Relaxed structures: P63/mmc Mg(0001) on P63/mmc Be(0001)

13 cells of Mg(0001) on 25 of Be(0001), with [52-70] along [11-20]; the film is strained by −0.2% and −0.2% in the plane and +0.2% along its normal. The learned potential PET-MAD placed the film on the substrate, for up to three pairs of terminations. DFT then relaxed up to 6 Å on each side of the interface, with the rest of the substrate held and the rest of the film rigid, and the same atoms of each slab alone.

The interface (Be150Mg65), relaxed in r2SCAN+rVV10:
215
Lattice="11.3071 0 0 -5.6535 9.7922 0 0 0 35.84" pbc="T T F"
Be -0.001 1.306 7.118
Be 2.261 1.306 7.118
Be 4.522 1.306 7.118
Be 6.783 1.306 7.118
Be 9.045 1.306 7.118
Be -1.132 3.265 7.118
Be 1.13 3.265 7.118
Be 3.391 3.265 7.118
Be 5.653 3.265 7.118
Be 7.914 3.265 7.118
Be -2.262 5.223 7.118
Be -0.001 5.223 7.118
Be 2.261 5.223 7.118
Be 4.522 5.223 7.118
Be 6.783 5.223 7.118
Be -3.393 7.182 7.118
Be -1.132 7.182 7.118
Be 1.13 7.182 7.118
Be 3.391 7.182 7.118
Be 5.653 7.182 7.118
Be -4.524 9.14 7.118
Be -2.262 9.14 7.118
Be -0.001 9.14 7.118
Be 2.261 9.14 7.118
Be 4.522 9.14 7.118
Be 1.131 0.656 8.949
Be 3.392 0.656 8.949
Be 5.654 0.656 8.949
Be 7.915 0.656 8.949
Be 10.176 0.656 8.949
Be 0 2.614 8.949
Be 2.262 2.614 8.949
Be 4.523 2.614 8.949
Be 6.784 2.614 8.949
Be 9.046 2.614 8.949
Be -1.131 4.573 8.949
Be 1.131 4.573 8.949
Be 3.392 4.573 8.949
Be 5.654 4.573 8.949
Be 7.915 4.573 8.949
Be -2.261 6.531 8.949
Be 0 6.531 8.949
Be 2.261 6.531 8.949
Be 4.523 6.531 8.949
Be 6.784 6.531 8.949
Be -3.392 8.49 8.949
Be -1.131 8.49 8.949
Be 1.131 8.49 8.949
Be 3.392 8.49 8.949
Be 5.654 8.49 8.949
Be 0.003 1.307 10.734
Be 2.264 1.307 10.734
Be 4.526 1.307 10.734
Be 6.787 1.307 10.734
Be 9.049 1.307 10.734
Be -1.128 3.266 10.734
Be 1.134 3.266 10.734
Be 3.395 3.266 10.734
Be 5.656 3.266 10.734
Be 7.918 3.266 10.734
Be -2.259 5.224 10.734
Be 0.003 5.224 10.734
Be 2.264 5.224 10.734
Be 4.526 5.224 10.734
Be 6.787 5.224 10.734
Be -3.389 7.183 10.734
Be -1.128 7.183 10.734
Be 1.134 7.183 10.734
Be 3.395 7.183 10.734
Be 5.656 7.183 10.734
Be -4.52 9.141 10.734
Be -2.259 9.141 10.734
Be 0.003 9.141 10.734
Be 2.264 9.141 10.734
Be 4.526 9.141 10.734
Be 1.132 0.654 12.525
Be 3.394 0.656 12.544
Be 5.655 0.659 12.541
Be 7.913 0.655 12.538
Be 10.175 0.656 12.519
Be 0.001 2.616 12.527
Be 2.26 2.613 12.538
Be 4.521 2.615 12.533
Be 6.786 2.613 12.534
Be 9.047 2.614 12.535
Be -1.13 4.575 12.544
Be 1.131 4.573 12.541
Be 3.391 4.572 12.528
Be 5.654 4.573 12.515
Be 7.916 4.571 12.537
Be -2.264 6.53 12.534
Be 0 6.531 12.522
Be 2.263 6.529 12.538
Be 4.525 6.534 12.537
Be 6.784 6.533 12.537
Be -3.392 8.488 12.537
Be -1.13 8.491 12.521
Be 1.131 8.489 12.526
Be 3.391 8.489 12.543
Be 5.654 8.491 12.538
Be 0.006 1.31 14.293
Be 2.274 1.313 14.327
Be 4.525 1.3 14.34
Be 6.788 1.301 14.348
Be 9.039 1.317 14.327
Be -1.134 3.269 14.327
Be 1.144 3.267 14.334
Be 3.398 3.268 14.333
Be 5.656 3.253 14.303
Be 7.914 3.272 14.336
Be -2.252 5.224 14.34
Be 0.002 5.208 14.33
Be 2.257 5.229 14.346
Be 4.515 5.234 14.304
Be 6.803 5.231 14.307
Be -3.386 7.188 14.348
Be -1.133 7.183 14.304
Be 1.14 7.183 14.307
Be 3.393 7.187 14.342
Be 5.657 7.175 14.338
Be -4.522 9.134 14.329
Be 0.007 9.145 14.309
Be 2.279 9.147 14.335
Be 4.526 9.131 14.321
Be -2.271 9.152 14.331
Be 10.18 0.68 16.029
Be 5.651 4.571 15.979
Be -0.019 6.543 16.039
Be -1.114 8.496 16.043
Be 1.103 0.648 16.066
Be 0.015 2.594 16.072
Be 4.516 2.647 16.136
Be 6.747 2.617 16.145
Be 3.408 4.6 16.124
Be 1.125 8.469 16.076
Be 5.666 0.635 16.188
Be 3.394 0.652 16.23
Be 7.926 0.671 16.203
Be 2.262 2.61 16.182
Be 9.06 2.621 16.164
Be -1.129 4.585 16.22
Be 1.121 4.565 16.211
Be 7.893 4.557 16.175
Be 2.234 6.527 16.181
Be 4.547 6.52 16.164
Be 6.795 6.507 16.168
Be -2.251 6.567 16.157
Be -3.405 8.501 16.196
Be 3.385 8.505 16.221
Be 5.634 8.499 16.165
Mg 5.673 4.701 18.413
Mg 10.017 0.165 18.454
Mg 1.771 0.938 18.478
Mg 4.802 1.674 18.509
Mg 7.846 2.436 18.502
Mg -0.423 3.199 18.482
Mg 2.623 3.943 18.501
Mg -2.588 5.45 18.512
Mg 0.46 6.192 18.459
Mg 3.492 6.961 18.517
Mg 6.543 7.709 18.51
Mg -1.737 8.466 18.461
Mg 1.332 9.227 18.481
Mg 3.479 0.413 21.016
Mg 6.528 1.167 21.024
Mg 9.571 1.921 21.008
Mg 1.31 2.674 21.015
Mg 4.357 3.434 21.006
Mg 7.39 4.184 21.008
Mg -0.864 4.933 21.017
Mg 2.172 5.69 21.021
Mg 5.223 6.433 21.011
Mg -3.037 7.2 21.022
Mg 0.002 7.948 20.994
Mg 3.051 8.706 21.018
Mg -5.218 9.457 21.009
Mg 10.008 0.173 23.574
Mg 1.745 0.926 23.574
Mg 4.789 1.68 23.574
Mg 7.833 2.433 23.574
Mg -0.43 3.186 23.574
Mg 2.615 3.939 23.574
Mg 5.659 4.693 23.574
Mg -2.604 5.446 23.574
Mg 0.44 6.199 23.574
Mg 3.484 6.952 23.574
Mg 6.529 7.706 23.574
Mg -1.734 8.459 23.574
Mg 1.31 9.212 23.574
Mg 3.486 0.423 26.173
Mg 6.53 1.177 26.173
Mg 9.575 1.93 26.173
Mg 1.312 2.683 26.173
Mg 4.356 3.436 26.173
Mg 7.4 4.19 26.173
Mg -0.863 4.943 26.173
Mg 2.182 5.696 26.173
Mg 5.226 6.449 26.173
Mg -3.037 7.203 26.173
Mg 0.007 7.956 26.173
Mg 3.051 8.709 26.173
Mg -5.212 9.462 26.173
Mg 10.008 0.173 28.793
Mg 1.745 0.926 28.793
Mg 4.79 1.679 28.793
Mg 7.834 2.432 28.793
Mg -0.429 3.186 28.793
Mg 2.615 3.939 28.793
Mg 5.659 4.692 28.793
Mg -2.603 5.445 28.793
Mg 0.441 6.199 28.793
Mg 3.485 6.952 28.793
Mg 6.529 7.705 28.793
Mg -1.734 8.458 28.793
Mg 1.31 9.211 28.793

The strained slab of P63/mmc Mg(0001) alone (Mg65), relaxed in r2SCAN+rVV10:
65
Lattice="11.3071 0 0 -5.6535 9.7922 0 0 0 24" pbc="T T F"
Mg 10.007 0.172 6.783
Mg 1.744 0.926 6.785
Mg 4.789 1.679 6.788
Mg 7.832 2.433 6.786
Mg -0.431 3.184 6.785
Mg 2.615 3.937 6.792
Mg 5.659 4.692 6.788
Mg -2.604 5.444 6.788
Mg 0.439 6.196 6.791
Mg 3.484 6.95 6.786
Mg 6.528 7.705 6.787
Mg -1.735 8.459 6.787
Mg 1.31 9.211 6.789
Mg 3.485 0.426 9.407
Mg 6.532 1.175 9.406
Mg 9.576 1.931 9.405
Mg 1.313 2.686 9.405
Mg 4.359 3.438 9.407
Mg 7.401 4.189 9.407
Mg -0.861 4.943 9.408
Mg 2.184 5.7 9.408
Mg 5.228 6.449 9.406
Mg -3.036 7.204 9.405
Mg 0.007 7.958 9.406
Mg 3.056 8.71 9.405
Mg -5.209 9.466 9.406
Mg 10.011 0.174 11.998
Mg 1.748 0.927 11.998
Mg 4.792 1.68 11.998
Mg 7.837 2.434 11.998
Mg -0.426 3.187 11.998
Mg 2.618 3.94 11.998
Mg 5.662 4.693 11.998
Mg -2.601 5.447 11.998
Mg 0.444 6.2 11.998
Mg 3.488 6.953 11.998
Mg 6.532 7.706 11.998
Mg -1.731 8.46 11.998
Mg 1.313 9.213 11.998
Mg 3.49 0.424 14.598
Mg 6.534 1.177 14.598
Mg 9.578 1.931 14.598
Mg 1.315 2.684 14.598
Mg 4.359 3.437 14.598
Mg 7.403 4.19 14.598
Mg -0.859 4.944 14.598
Mg 2.185 5.697 14.598
Mg 5.229 6.45 14.598
Mg -3.034 7.203 14.598
Mg 0.011 7.957 14.598
Mg 3.055 8.71 14.598
Mg -5.208 9.463 14.598
Mg 10.012 0.173 17.217
Mg 1.749 0.927 17.217
Mg 4.793 1.68 17.217
Mg 7.837 2.433 17.217
Mg -0.426 3.186 17.217
Mg 2.619 3.94 17.217
Mg 5.663 4.693 17.217
Mg -2.6 5.446 17.217
Mg 0.444 6.199 17.217
Mg 3.488 6.953 17.217
Mg 6.532 7.706 17.217
Mg -1.73 8.459 17.217
Mg 1.314 9.212 17.217
